Relaxed structures: Pm-3m MgAu(111) on Fd-3m ZrW2(111)

4 cells of MgAu(111) on 3 of ZrW2(111), with [1-10] along [1-21]; the film is strained by +1.2% and +1.2% in the plane and −0.4% along its normal. The learned potential PET-MAD placed the film on the substrate, for up to three pairs of terminations. DFT then relaxed up to 6 Å on each side of the interface, with the rest of the substrate held and the rest of the film rigid, and the same atoms of each slab alone.

The interface (28 Au, 28 Mg, 36 W and 18 Zr atoms), relaxed in r2SCAN+rVV10:
110
Lattice="0 9.3164 0 -8.0682 -4.6582 0 0 0 38.4" pbc="T T F"
Zr -8.057 1.557 6.646
Zr -2.679 1.557 6.646
Zr -5.368 6.216 6.646
W -5.369 0.001 7.142
W -8.059 4.66 7.142
W -2.68 4.66 7.142
Zr -8.055 -1.553 7.63
Zr -5.365 3.105 7.63
Zr -2.676 7.763 7.63
W -5.372 -1.559 9.221
W -6.721 0.78 9.222
W -4.025 0.778 9.218
W -1.343 0.78 9.222
W -8.062 3.099 9.221
W -2.683 3.099 9.221
W -6.714 5.436 9.218
W -4.032 5.438 9.222
W -1.335 5.436 9.218
Zr -8.066 -1.554 10.88
Zr -5.376 3.104 10.88
Zr -2.687 7.763 10.88
W -8.066 1.552 11.419
W -2.687 1.552 11.419
W -5.377 6.21 11.419
Zr -5.379 0 11.978
Zr 0 0 11.978
Zr -2.689 4.658 11.978
W -6.728 -2.329 13.62
W -4.037 -2.326 13.635
W -2.694 -0.001 13.632
W -6.726 2.33 13.626
W -4.037 2.33 13.621
W -1.349 2.332 13.624
W -5.382 4.66 13.626
W -0.003 4.657 13.627
W -1.348 6.987 13.629
Zr -5.38 0.002 15.287
Zr -0.009 -0.006 15.28
Zr -2.696 4.663 15.284
W -5.378 3.104 15.841
W 0 3.102 15.843
W -2.688 7.76 15.861
Zr -5.381 -3.093 16.308
Zr -2.683 1.543 16.303
Zr -0.015 6.203 16.31
W -6.676 -0.761 18.016
W -5.387 1.527 18.034
W -0.016 1.491 17.994
W -6.75 3.894 18.012
W -4.008 3.887 18.018
W -1.381 3.919 17.997
W -4.053 -0.776 18.071
W -1.341 -0.769 18.081
W -2.692 6.195 18.078
Au -7.968 1.642 19.108
Au -2.81 1.6 19.094
Au -5.372 6.071 19.102
Au -8.063 -1.593 20.242
Au -2.678 7.716 20.532
Mg -5.359 3.119 20.616
Mg -5.371 -1.223 20.789
Mg -1.062 0.592 20.786
Mg -1.618 5.226 20.788
Au -6.624 -3.819 21.731
Au -6.834 0.828 21.698
Au -2.658 2.943 21.716
Mg -3.99 0.75 22.545
Mg -3.992 5.572 22.519
Mg -0.042 7.76 22.539
Mg -8.052 -1.52 22.807
Au -5.338 3.188 23.4
Au -5.333 -1.487 23.541
Au -1.334 0.769 23.532
Au -1.359 5.498 23.534
Mg -2.679 -1.526 24.395
Mg -6.699 0.843 24.45
Mg -2.713 3.126 24.454
Mg -6.697 5.429 24.465
Au -8.058 -1.529 25.375
Au -4.024 0.8 25.375
Au -8.058 3.129 25.375
Au -4.024 5.459 25.375
Mg -5.369 -1.529 26.311
Mg -1.334 0.8 26.311
Mg -5.369 3.129 26.311
Mg -1.334 5.459 26.311
Au -6.713 -3.86 27.266
Au -2.679 -1.531 27.266
Au -6.713 0.798 27.266
Au -2.679 3.127 27.266
Mg -8.059 -1.53 28.195
Mg -4.025 0.799 28.195
Mg -8.059 3.128 28.195
Mg -4.025 5.457 28.195
Au -5.372 -1.531 29.056
Au -1.338 0.798 29.056
Au -5.372 3.127 29.056
Au -1.338 5.456 29.056
Mg -6.718 -3.858 30.104
Mg -2.684 -1.529 30.104
Mg -6.718 0.8 30.104
Mg -2.684 3.129 30.104
Au -8.06 -1.528 30.988
Au -4.025 0.801 30.988
Au -8.06 3.13 30.988
Au -4.025 5.459 30.988
Mg -5.375 -1.528 31.817
Mg -1.341 0.801 31.817
Mg -5.375 3.13 31.817
Mg -1.341 5.459 31.817

The strained slab of Pm-3m MgAu(111) alone (28 Au and 28 Mg atoms), relaxed in r2SCAN+rVV10:
56
Lattice="0 9.3164 0 -8.0682 -4.6582 0 0 0 25.6" pbc="T T F"
Au -8.059 -1.513 6.95
Au -4.025 0.816 6.95
Au -8.06 3.146 6.95
Au -4.026 5.474 6.95
Mg -5.374 -1.52 7.458
Mg -1.34 0.809 7.458
Mg -5.375 3.138 7.458
Mg -1.34 5.467 7.458
Au -6.726 -3.862 8.386
Au -2.692 -1.532 8.386
Au -6.726 0.797 8.387
Au -2.692 3.126 8.387
Mg -8.062 -1.519 9.525
Mg -4.028 0.81 9.525
Mg -8.062 3.139 9.525
Mg -4.028 5.469 9.525
Au -5.362 -1.5 10.356
Au -1.328 0.829 10.357
Au -5.362 3.158 10.356
Au -1.328 5.487 10.356
Mg -6.717 -3.848 11.249
Mg -2.683 -1.519 11.249
Mg -6.717 0.81 11.249
Mg -2.683 3.14 11.249
Au -4.045 0.779 12.229
Au -0.011 3.109 12.229
Au -4.045 5.438 12.229
Au -0.011 7.767 12.229
Mg -5.389 -1.55 13.164
Mg -1.355 0.779 13.164
Mg -5.389 3.108 13.164
Mg -1.355 5.438 13.164
Au -6.734 -3.881 14.119
Au -2.7 -1.552 14.119
Au -6.734 0.777 14.119
Au -2.7 3.106 14.119
Mg -4.046 0.778 15.048
Mg -0.012 3.107 15.048
Mg -4.046 5.436 15.048
Mg -0.012 7.765 15.048
Au -5.393 -1.552 15.91
Au -1.359 0.777 15.91
Au -5.393 3.106 15.91
Au -1.359 5.435 15.91
Mg -6.739 -3.879 16.957
Mg -2.705 -1.55 16.957
Mg -6.739 0.779 16.957
Mg -2.705 3.108 16.957
Au -4.046 0.78 17.841
Au -0.012 3.109 17.841
Au -4.046 5.438 17.841
Au -0.012 7.767 17.841
Mg -5.396 -1.549 18.671
Mg -1.362 0.78 18.671
Mg -5.396 3.109 18.671
Mg -1.362 5.438 18.671

The interface (28 Au, 28 Mg, 36 W and 18 Zr atoms), relaxed in r2SCAN+rVV10:
110
Lattice="0 9.3164 0 -8.0682 -4.6582 0 0 0 38.4" pbc="T T F"
Zr -8.057 1.557 6.695
Zr -2.679 1.557 6.695
Zr -5.368 6.216 6.695
W -5.369 0.001 7.192
W -8.059 4.66 7.192
W -2.68 4.66 7.192
Zr -8.055 -1.553 7.68
Zr -5.365 3.105 7.68
Zr -2.676 7.763 7.68
W -5.372 -1.559 9.271
W -6.721 0.78 9.271
W -4.025 0.778 9.267
W -1.343 0.78 9.271
W -8.062 3.099 9.271
W -2.683 3.099 9.271
W -6.714 5.436 9.267
W -4.032 5.438 9.271
W -1.335 5.436 9.267
Zr -8.066 -1.554 10.929
Zr -5.376 3.104 10.929
Zr -2.687 7.763 10.929
W -8.066 1.552 11.469
W -2.687 1.552 11.469
W -5.377 6.21 11.469
Zr -5.379 0 12.027
Zr 0 0 12.027
Zr -2.689 4.658 12.027
W -6.719 -2.329 13.673
W -4.038 -2.332 13.679
W -2.694 0.004 13.674
W -6.729 2.328 13.674
W -4.029 2.33 13.678
W -1.349 2.333 13.68
W -5.377 4.658 13.676
W -0.004 4.662 13.679
W -1.347 6.983 13.676
Zr -5.381 0.001 15.314
Zr -0.003 0.001 15.294
Zr -2.687 4.656 15.366
W -5.365 3.105 15.864
W 0 3.108 15.866
W -2.692 7.749 15.865
Zr -2.69 1.568 16.446
Zr -5.366 6.203 16.436
Zr -0.021 6.205 16.442
W -6.698 -0.757 18.041
W -4.049 -0.756 18.011
W -1.309 -0.733 18.001
W -5.386 1.515 18.047
W 0.001 1.493 18.014
W -6.779 3.902 17.953
W -3.992 3.88 18.124
W -1.343 3.908 18.11
W -2.707 6.176 18.147
Mg -2.555 1.575 19.587
Mg -5.421 6.069 19.556
Mg -0.066 6.327 19.58
Au -5.743 3.026 20.34
Au -7.703 -1.912 20.391
Au -2.557 -1.158 20.384
Mg -5.348 -0.004 20.452
Au -2.708 4.61 20.608
Mg -8.052 4.633 21.058
Mg -3.971 2.354 22.117
Mg -0.099 4.648 22.083
Mg -4.007 6.832 22.087
Au -1.358 2.158 22.537
Au -5.503 4.664 22.596
Au -1.242 6.987 22.569
Au -5.394 -0.095 22.971
Mg -6.809 -2.421 23.526
Mg -2.628 -0.087 23.52
Mg -6.726 2.342 23.538
Mg -2.683 4.615 23.667
Au -8.066 4.626 24.568
Au -8.043 0.004 24.724
Au -3.99 2.289 24.74
Au -4.053 6.953 24.722
Mg -5.358 -0.006 25.521
Mg -1.324 2.323 25.521
Mg -5.358 4.652 25.521
Mg -1.324 6.981 25.521
Au -6.702 -2.335 26.456
Au -2.668 -0.006 26.456
Au -6.702 2.323 26.456
Au -2.668 4.652 26.456
Mg -8.051 -0.006 27.431
Mg -4.017 2.324 27.431
Mg -8.051 4.653 27.431
Mg -4.017 6.982 27.431
Au -5.362 -0.007 28.315
Au -1.328 2.322 28.315
Au -5.362 4.651 28.315
Au -1.328 6.98 28.315
Mg -6.71 -2.334 29.176
Mg -2.676 -0.005 29.176
Mg -6.71 2.324 29.176
Mg -2.676 4.653 29.176
Au -8.054 -0.005 30.334
Au -4.02 2.324 30.334
Au -8.054 4.653 30.334
Au -4.02 6.982 30.334
Mg -5.364 -0.005 31.161
Mg -1.33 2.324 31.161
Mg -5.364 4.653 31.161
Mg -1.33 6.982 31.161
Au -6.707 -2.337 31.761
Au -2.673 -0.007 31.761
Au -6.707 2.322 31.761
Au -2.673 4.651 31.761

The strained slab of Pm-3m MgAu(111) alone (28 Au and 28 Mg atoms), relaxed in r2SCAN+rVV10:
56
Lattice="0 9.3164 0 -8.0682 -4.6582 0 0 0 25.6" pbc="T T F"
Mg -5.373 -0.094 6.921
Mg -1.339 2.235 6.921
Mg -5.373 4.564 6.921
Mg -1.339 6.893 6.921
Au -6.739 -2.46 7.758
Au -2.705 -0.131 7.758
Au -6.739 2.198 7.758
Au -2.705 4.527 7.758
Mg -4.034 2.224 8.63
Mg 0 4.553 8.63
Mg -4.034 6.882 8.63
Mg 0 9.211 8.63
Au -5.361 -0.075 9.686
Au -1.327 2.254 9.686
Au -5.361 4.583 9.686
Au -1.327 6.912 9.686
Mg -6.713 -2.417 10.547
Mg -2.679 -0.088 10.547
Mg -6.713 2.241 10.547
Mg -2.679 4.57 10.547
Au -4.035 2.221 11.43
Au -0.001 4.55 11.43
Au -4.035 6.879 11.43
Au -0.001 9.208 11.43
Mg -5.364 -0.081 12.43
Mg -1.33 2.248 12.43
Mg -5.364 4.577 12.43
Mg -1.33 6.906 12.43
Au -6.708 -2.411 13.365
Au -2.674 -0.082 13.365
Au -6.708 2.248 13.365
Au -2.674 4.577 13.365
Mg -8.057 -0.081 14.339
Mg -4.023 2.248 14.339
Mg -8.057 4.577 14.339
Mg -4.023 6.907 14.339
Au -5.368 -0.082 15.223
Au -1.334 2.247 15.223
Au -5.368 4.576 15.223
Au -1.334 6.905 15.223
Mg -6.716 -2.41 16.085
Mg -2.682 -0.081 16.085
Mg -6.716 2.248 16.085
Mg -2.682 4.578 16.085
Au -8.06 -0.08 17.243
Au -4.026 2.249 17.243
Au -8.06 4.578 17.243
Au -4.026 6.907 17.243
Mg -5.37 -0.08 18.07
Mg -1.336 2.249 18.07
Mg -5.37 4.578 18.07
Mg -1.336 6.907 18.07
Au -6.713 -2.412 18.67
Au -2.679 -0.083 18.67
Au -6.713 2.246 18.67
Au -2.679 4.576 18.67

The interface (28 Au, 28 Mg, 36 W and 18 Zr atoms), relaxed in r2SCAN+rVV10:
110
Lattice="0 9.3164 0 -8.0682 -4.6582 0 0 0 38.4" pbc="T T F"
W -5.377 -1.531 6.765
W -6.697 0.757 6.765
W -4.052 0.755 6.763
W -1.318 0.757 6.765
W -8.067 3.127 6.765
W -2.688 3.127 6.765
W -6.742 5.413 6.763
W -4.008 5.415 6.765
W -1.363 5.413 6.763
Zr -8.066 -1.556 8.231
Zr -5.376 3.102 8.231
Zr -2.687 7.76 8.231
W -8.065 1.551 8.867
W -2.686 1.551 8.867
W -5.375 6.209 8.867
Zr -5.377 -0.003 9.391
Zr -8.066 4.655 9.391
Zr -2.688 4.655 9.391
W -6.721 -2.329 11.048
W -8.066 -0.004 11.046
W -2.687 -0.004 11.046
W -6.721 2.329 11.047
W -4.032 2.329 11.048
W -1.342 2.329 11.047
W -5.377 4.655 11.046
W -4.032 6.987 11.047
W -1.343 6.987 11.048
Zr -5.379 0 12.703
Zr 0 0 12.703
Zr -2.689 4.658 12.703
W -2.697 -1.545 13.255
W -5.383 3.108 13.256
W -0.003 3.107 13.25
Zr -5.386 -3.1 13.806
Zr -2.694 1.548 13.803
Zr -0.001 6.219 13.8
W -4.04 3.89 15.432
W -1.34 3.879 15.428
W -2.703 6.232 15.441
W -6.736 -0.778 15.453
W -4.046 -0.776 15.462
W -1.359 -0.771 15.464
W -5.394 1.55 15.456
W -0.014 1.558 15.458
W -6.738 3.89 15.45
Zr -5.398 -3.074 17.04
Zr -2.682 1.521 17.013
Zr -0.026 6.205 17.022
W -5.496 -0.005 17.639
W -2.636 4.742 17.557
W -0.057 0.012 17.663
Zr -5.369 3.147 17.994
Zr -8.025 -1.595 18.125
Zr -2.711 -1.561 18.172
Au -2.414 2.99 19.465
Au -4.18 0.861 19.73
Au -7.959 2.823 19.652
Au -4.153 5.427 19.691
Au -6.895 -3.749 19.904
Mg -5.451 -1.51 20.316
Mg -1.47 0.563 20.389
Mg -1.423 5.372 20.36
Mg -5.527 3.124 20.941
Au -6.886 0.651 21.348
Au -2.834 7.647 21.271
Au -2.986 2.94 22.017
Mg -0.112 2.874 22.071
Mg -0.218 7.612 22.448
Mg -4.234 0.56 22.477
Mg -4.231 5.446 22.452
Au -5.667 -1.651 23.31
Au -1.505 0.66 23.286
Au -1.514 5.204 23.271
Au -5.551 2.997 23.535
Mg -6.939 -3.983 24.242
Mg -6.948 0.648 24.24
Mg -2.866 7.626 24.26
Mg -2.829 2.984 24.528
Au -4.215 0.666 25.24
Au -0.181 2.995 25.24
Au -4.215 5.325 25.24
Au -0.181 7.654 25.24
Mg -5.56 -1.663 26.175
Mg -1.526 0.666 26.175
Mg -5.56 2.996 26.175
Mg -1.526 5.325 26.175
Au -6.904 0.664 27.13
Au -2.87 2.993 27.13
Au -6.904 5.322 27.13
Au -2.87 7.651 27.13
Mg -4.216 0.665 28.059
Mg -0.182 2.994 28.059
Mg -4.216 5.323 28.059
Mg -0.182 7.652 28.059
Au -5.563 -1.665 28.921
Au -1.529 0.664 28.921
Au -5.563 2.993 28.921
Au -1.529 5.322 28.921
Mg -6.909 0.666 29.969
Mg -2.875 2.995 29.969
Mg -6.909 5.324 29.969
Mg -2.875 7.654 29.969
Au -4.216 0.667 30.852
Au -0.182 2.996 30.852
Au -4.216 5.325 30.852
Au -0.182 7.654 30.852
Mg -5.566 -1.662 31.682
Mg -1.532 0.667 31.682
Mg -5.566 2.996 31.682
Mg -1.532 5.325 31.682
